Relaxed point defects in CdSnP2 (I-42d)

Each is one defect in a periodic cell, named by the atoms that it adds and removes. Nearby atoms may have rearranged, and its site needn't be the most stable one. Unless it was free, the lattice is the bulk crystal's, which may come from another functional.

Cd in place of one P atom (Cd13P23Sn12, charge -1), relaxed in r2SCAN:
48
Lattice="2.9667 -8.9 -5.7976 2.9667 8.9 -5.7976 8.9 -2.9667 5.7976" pbc="T T T"
Cd 6.04 -2.897 -8.759
Sn 8.855 0.079 -8.575
Cd 5.605 3.068 -8.441
P 4.513 -4.395 -7.364
P 7.505 -1.538 -7.155
P 4.409 1.306 -7.12
Sn 5.913 -5.9 -5.842
Cd 3.055 -2.955 -5.834
Sn 6.015 -0.09 -5.758
Cd 2.952 2.971 -5.761
Cd 9.012 -3.01 -5.724
Cd 4.184 -7.432 -4.382
P 7.429 -4.455 -4.362
P 13.263 -4.514 -4.385
P 7.439 1.467 -4.38
P 4.543 4.448 -4.395
P 4.515 -1.488 -4.301
P 10.519 -1.485 -4.311
Sn 5.989 2.958 -2.954
Cd 8.87 -5.978 -2.884
Sn 5.983 -3.009 -2.932
Sn 11.887 -3.03 -2.895
Cd 2.999 0.042 -2.868
Cd 8.933 -0.018 -2.898
P 10.308 -10.281 -1.608
P 4.478 -4.445 -1.476
P 7.41 -1.534 -1.451
P 10.419 1.54 -1.469
P 4.496 1.61 -1.493
P 7.46 4.399 -1.49
P 7.519 -7.531 -1.357
P 10.378 -4.428 -1.445
P 1.464 -1.467 -1.417
Cd 11.552 5.884 -0.163
Cd 6.008 -5.962 -0.031
Sn 8.918 -2.951 -0.016
Sn 2.987 -2.95 -0.031
Cd 5.874 -0.008 -0.033
Sn 8.864 2.914 -0.025
Sn 9.012 -8.908 0.055
P 7.459 -4.411 1.423
P 4.313 -1.424 1.428
P 7.419 1.454 1.416
P 10.388 -7.333 1.479
P 10.334 -1.476 1.462
Cd 5.853 -2.932 2.78
Sn 8.904 -5.86 2.893
Sn 8.923 0.065 2.875

Cd in place of one P atom (Cd13P23Sn12, charge -3), loosely relaxed in r2SCAN:
48
Lattice="2.9667 -8.9 -5.7976 2.9667 8.9 -5.7976 8.9 -2.9667 5.7976" pbc="T T T"
Cd 6.055 -2.928 -8.764
Sn 8.996 -0.157 -8.683
P 4.516 -4.395 -7.337
P 4.469 1.393 -7.229
P 7.478 -1.539 -7.15
Sn 5.962 -5.891 -5.85
Cd 2.976 -3.039 -5.762
Cd 14.14 -2.786 -5.782
Sn 5.957 -0.053 -5.791
Cd 8.982 -3.009 -5.714
Cd 4.57 -7.874 -4.731
P 7.454 1.466 -4.425
P 4.564 4.466 -4.433
P 13.196 -4.55 -4.314
P 7.415 -4.447 -4.331
P 4.473 -1.473 -4.294
P 10.502 -1.487 -4.339
Cd 2.945 -6.241 -3.259
Sn 6.039 2.986 -2.997
Cd 9.048 5.632 -3.032
Cd 8.882 -5.985 -2.872
Sn 5.926 -3.013 -2.904
Cd 8.954 0.009 -2.898
Sn 11.85 -3.009 -2.845
Cd 3.003 0.063 -2.76
P 10.194 -10.247 -1.73
P 4.283 -4.425 -1.603
P 7.381 -7.512 -1.453
P 7.41 -1.542 -1.462
P 10.437 1.577 -1.499
P 4.598 1.66 -1.501
P 7.475 4.385 -1.452
P 10.365 -4.428 -1.409
P 1.564 -0.87 -0.841
Cd 5.877 -5.871 -0.155
Sn 8.922 -8.857 -0.046
Sn 8.875 -2.979 0.019
Sn 2.984 -2.815 -0.024
Cd 5.869 -0.05 0.008
Cd 11.86 0.008 -0.034
Sn 8.872 2.857 -0.025
P 10.318 -7.483 1.425
P 7.605 -4.649 1.358
P 7.433 1.429 1.446
P 4.57 -1.68 1.531
P 10.363 -1.5 1.453
Sn 8.958 0.032 2.889
Sn 9.246 -5.789 3.059

Cd in place of one P atom (Cd13P23Sn12, charge -2, atomic moments summing to 0.4 μB), relaxed in r2SCAN:
48
Lattice="2.9667 -8.9 -5.7976 2.9667 8.9 -5.7976 8.9 -2.9667 5.7976" pbc="T T T"
Cd 6.029 -2.896 -8.752
Sn 8.839 0.07 -8.646
Cd 5.681 3.055 -8.508
P 4.503 -4.401 -7.363
P 7.5 -1.522 -7.167
P 4.402 1.347 -7.119
Sn 5.884 -5.92 -5.826
Cd 3.034 -2.978 -5.816
Sn 5.999 -0.076 -5.777
Cd 2.954 2.992 -5.754
Cd 8.998 -2.999 -5.727
Cd 4.171 -7.388 -4.352
P 7.423 -4.456 -4.37
P 13.266 -4.495 -4.387
P 7.443 1.466 -4.392
P 4.552 4.464 -4.391
P 4.514 -1.489 -4.309
P 10.521 -1.484 -4.315
Sn 5.998 2.959 -2.958
Cd 8.856 -5.98 -2.876
Sn 5.968 -3.025 -2.928
Sn 11.895 -3.014 -2.883
Cd 3.001 0.044 -2.865
Cd 8.936 -0.015 -2.9
P 10.343 -10.318 -1.571
P 4.46 -4.437 -1.463
P 7.407 -1.537 -1.462
P 4.499 1.62 -1.497
P 10.405 1.551 -1.457
P 7.46 4.401 -1.48
P 7.495 -7.554 -1.381
P 10.378 -4.429 -1.445
P 1.47 -1.482 -1.44
Cd 6.007 -5.964 -0.058
Cd 11.657 5.87 -0.133
Sn 9.015 -8.906 0.038
Sn 8.911 -2.95 -0.018
Sn 3.011 -2.924 -0.022
Cd 5.859 -0.02 -0.031
Sn 8.855 2.918 0.001
P 7.447 -4.413 1.407
P 7.403 1.442 1.427
P 10.353 -7.335 1.487
P 10.325 -1.472 1.461
P 4.355 -1.45 1.466
Cd 5.887 -2.943 2.81
Sn 8.894 -5.864 2.879
Sn 8.907 0.051 2.888

Cd in place of one Sn atom (Cd13P24Sn11, charge -2), relaxed in r2SCAN:
48
Lattice="2.9667 -8.9 -5.7976 2.9667 8.9 -5.7976 8.9 -2.9667 5.7976" pbc="T T T"
Cd 5.919 0 -11.552
Cd 5.993 -2.959 -8.697
Sn 8.892 -0.065 -8.705
Cd 5.878 2.948 -8.689
P 4.454 -4.493 -7.251
P 7.425 -1.432 -7.281
P 4.429 1.435 -7.266
Sn 5.941 -5.937 -5.802
Cd 2.989 -2.941 -5.765
Cd 8.851 -2.943 -5.848
Cd 5.928 -0.005 -5.802
Sn 11.826 0.005 -5.799
Cd 2.998 2.935 -5.833
Sn 5.945 5.897 -5.798
Cd 8.887 2.926 -5.732
P 10.382 -1.483 -4.371
P 4.512 4.419 -4.352
P 4.512 -7.411 -4.34
P 7.356 -4.44 -4.345
P 13.282 -4.445 -4.311
P 4.491 -1.502 -4.328
P 7.376 1.475 -4.324
Cd 8.894 -5.921 -2.897
Sn 5.868 -2.972 -2.91
Sn 11.861 -2.896 -2.895
Cd 2.982 -0.058 -2.897
Cd 8.896 0.042 -2.902
Sn 6.002 2.952 -2.921
Sn 11.869 2.96 -2.888
Cd 8.896 5.931 -2.899
P 7.4 -7.47 -1.474
P 10.394 -4.391 -1.46
P 7.428 -1.562 -1.473
P 4.455 1.548 -1.473
P 10.377 -10.325 -1.437
P 4.454 -4.453 -1.434
P 1.47 -1.542 -1.41
P 10.39 1.542 -1.415
P 7.418 4.415 -1.423
Sn 8.911 -2.967 -0.003
Cd 5.955 0.002 -0.048
Sn 8.908 2.989 0.009
P 10.314 -7.408 1.424
P 4.435 -1.487 1.406
P 7.466 1.484 1.444
P 7.48 -4.447 1.456
P 10.346 -1.487 1.462
Sn 8.907 -0.001 2.899

Cd in place of one Sn atom (Cd13P24Sn11, charge -1, atomic moments summing to 0.6 μB), relaxed in r2SCAN:
48
Lattice="2.9667 -8.9 -5.7976 2.9667 8.9 -5.7976 8.9 -2.9667 5.7976" pbc="T T T"
Cd 5.921 0.005 -11.566
Cd 5.968 -2.973 -8.714
Sn 8.898 -0.047 -8.713
Cd 5.895 2.959 -8.708
P 4.455 -4.491 -7.252
P 7.401 -1.428 -7.311
P 4.451 1.434 -7.291
Sn 5.944 -5.936 -5.805
Cd 2.986 -2.95 -5.766
Cd 8.839 -2.932 -5.833
Cd 5.934 -0.007 -5.76
Sn 11.832 0.004 -5.802
Cd 3.001 2.924 -5.812
Sn 5.948 5.904 -5.796
Cd 8.896 2.933 -5.739
P 4.511 -7.41 -4.352
P 10.382 -1.475 -4.37
P 4.52 4.414 -4.354
P 7.355 -4.434 -4.35
P 13.287 -4.443 -4.328
P 4.49 -1.511 -4.335
P 7.378 1.498 -4.325
Cd 8.892 -5.922 -2.901
Sn 5.873 -2.972 -2.897
Sn 11.853 -2.918 -2.897
Cd 2.986 -0.06 -2.896
Cd 8.888 0.038 -2.897
Sn 5.993 2.955 -2.893
Sn 11.872 2.96 -2.878
P 7.403 -7.463 -1.472
P 10.387 -4.398 -1.457
P 7.43 -1.56 -1.469
P 4.454 1.538 -1.469
P 10.378 -10.327 -1.443
P 4.453 -4.452 -1.435
P 1.475 -1.539 -1.412
P 10.388 1.53 -1.419
P 7.419 4.43 -1.419
Sn 8.912 -2.968 0.006
Cd 5.953 -0.003 -0.043
Sn 8.899 2.981 0.019
P 10.311 -7.406 1.425
P 4.435 -1.489 1.413
P 7.461 1.478 1.446
P 7.481 -4.451 1.457
P 10.35 -1.491 1.465
Cd 5.936 -2.968 2.897
Sn 8.906 0 2.904

Sn in place of one Cd atom (Cd11P24Sn13, charge +2), relaxed in r2SCAN:
48
Lattice="2.9667 -8.9 -5.7976 2.9667 8.9 -5.7976 8.9 -2.9667 5.7976" pbc="T T T"
Cd 5.982 -2.974 -8.678
Sn 8.9 -0.061 -8.666
Cd 5.875 2.994 -8.68
P 4.438 -4.479 -7.258
P 7.404 -1.448 -7.21
P 4.46 1.439 -7.235
Sn 5.943 -5.915 -5.856
Cd 8.874 -3.009 -5.772
Sn 14.828 -2.964 -5.791
Sn 5.922 0 -5.776
Sn 11.83 0.011 -5.755
Cd 2.981 2.97 -5.8
Cd 8.882 2.96 -5.817
Sn 5.954 5.922 -5.75
P 4.47 -7.422 -4.352
P 13.321 -4.439 -4.355
P 10.403 -1.494 -4.35
P 7.37 1.487 -4.355
P 7.328 -4.481 -4.325
P 4.476 -1.484 -4.34
P 4.495 4.448 -4.344
Cd 8.901 -5.932 -2.906
Sn 5.917 -2.957 -2.9
Sn 11.857 -2.912 -2.883
Cd 2.989 0.045 -2.916
Cd 8.874 -0.002 -2.905
Sn 5.94 2.959 -2.908
Sn 11.805 2.968 -2.932
Cd 8.889 5.879 -2.918
P 7.42 -7.477 -1.472
P 4.422 -4.389 -1.463
P 10.398 -4.407 -1.482
P 7.408 -1.532 -1.455
P 10.391 1.51 -1.464
P 10.399 -10.35 -1.447
P 1.465 -1.503 -1.442
P 4.465 1.526 -1.445
P 7.405 4.401 -1.443
Sn 8.897 2.94 -0.057
Cd 11.863 -5.913 -0.007
Sn 8.91 -2.965 -0.041
Cd 5.965 0.013 0.004
P 10.328 -7.388 1.443
P 7.459 -4.439 1.405
P 10.35 -1.497 1.419
P 4.428 -1.47 1.459
P 7.49 1.497 1.465
Sn 8.963 0.003 2.856
